Relaxed structures: Pnma SnSe(100) on R-3m KPrS2(10-14)

2 cells of SnSe(100) on 1 of KPrS2(10-14), with [010] along [1-210]; the film is strained by +2.3% and −4.9% in the plane and +1.1% along its normal. The learned potential PET-MAD placed the film on the substrate, for up to three pairs of terminations. DFT then relaxed up to 6 Å on each side of the interface, with the rest of the substrate held and the rest of the film rigid, and the same atoms of each slab alone.

The interface (6 K, 6 Pr, 12 S, 16 Se and 16 Sn atoms), relaxed in r2SCAN+rVV10:
56
Lattice="4.2073 0 0 0 8.7677 0 0 0 53.76" pbc="T T F"
S 0.002 1.022 7.419
K 2.106 7.359 7.486
Pr 2.103 2.86 7.669
S 4.207 4.882 7.714
S 2.102 3.033 10.476
K 4.205 0.628 10.591
Pr 4.205 5.048 10.578
S 2.098 7.008 10.739
S 0 5.134 13.504
K 2.104 2.711 13.658
Pr 2.104 7.095 13.658
S 0 0.288 13.812
S 2.104 7.153 16.537
Pr 0 0.346 16.691
K 0 4.73 16.691
S 2.104 2.307 16.845
S 4.204 0.425 19.579
Pr 2.1 2.384 19.736
K 2.1 6.779 19.721
S 4.203 4.357 19.899
S 2.098 2.487 22.6
K 4.201 0.066 22.808
Pr 4.202 4.469 22.751
S 2.098 6.378 22.85
Sn 2.099 6.834 25.734
Sn 2.099 2.414 25.933
Se 4.202 4.926 25.92
Se 4.202 0.537 26.105
Se 2.099 2.749 28.641
Se 2.099 7.057 28.618
Sn 4.203 4.588 28.803
Sn 4.203 0.1 28.875
Sn 2.101 1.144 31.604
Sn 2.101 5.528 31.604
Se 4.201 2.931 31.938
Se 4.201 7.315 31.938
Se 2.098 0.738 34.34
Se 2.098 5.122 34.34
Sn 4.202 3.333 34.672
Sn 4.202 7.717 34.672
Sn 2.088 2.347 37.407
Sn 2.088 6.731 37.407
Se 4.197 0.562 37.746
Se 4.197 4.946 37.746
Se 2.094 2.757 40.141
Se 2.094 7.141 40.141
Sn 4.197 0.16 40.48
Sn 4.197 4.544 40.48
Sn 2.091 1.075 43.287
Sn 2.091 5.459 43.287
Se 4.196 2.902 43.558
Se 4.196 7.286 43.558
Se 2.088 0.717 45.994
Se 2.088 5.101 45.994
Sn 4.19 3.245 46.264
Sn 4.19 7.628 46.264

The strained slab of Pnma SnSe(100) alone (16 Se and 16 Sn atoms), relaxed in r2SCAN+rVV10:
32
Lattice="4.2073 0 0 0 8.7677 0 0 0 33.6" pbc="T T F"
Sn 2.087 2.548 6.596
Sn 2.087 6.932 6.596
Se 4.191 0.688 6.882
Se 4.191 5.072 6.882
Se 2.087 2.885 9.28
Se 2.087 7.269 9.28
Sn 4.192 0.357 9.581
Sn 4.192 4.741 9.581
Sn 2.107 1.225 12.366
Sn 2.107 5.609 12.366
Se 0 3.012 12.7
Se 0 7.396 12.7
Se 2.104 0.819 15.102
Se 2.104 5.203 15.102
Sn 0.001 3.414 15.435
Sn 0.001 7.798 15.435
Sn 2.095 2.428 18.169
Sn 2.095 6.812 18.169
Se 4.203 0.643 18.508
Se 4.203 5.027 18.508
Se 2.1 2.838 20.903
Se 2.1 7.222 20.903
Sn 4.203 0.241 21.242
Sn 4.203 4.625 21.242
Sn 2.098 1.156 24.049
Sn 2.098 5.54 24.049
Se 4.202 2.983 24.32
Se 4.202 7.367 24.32
Se 2.094 0.798 26.756
Se 2.094 5.182 26.756
Sn 4.196 3.326 27.027
Sn 4.196 7.71 27.027
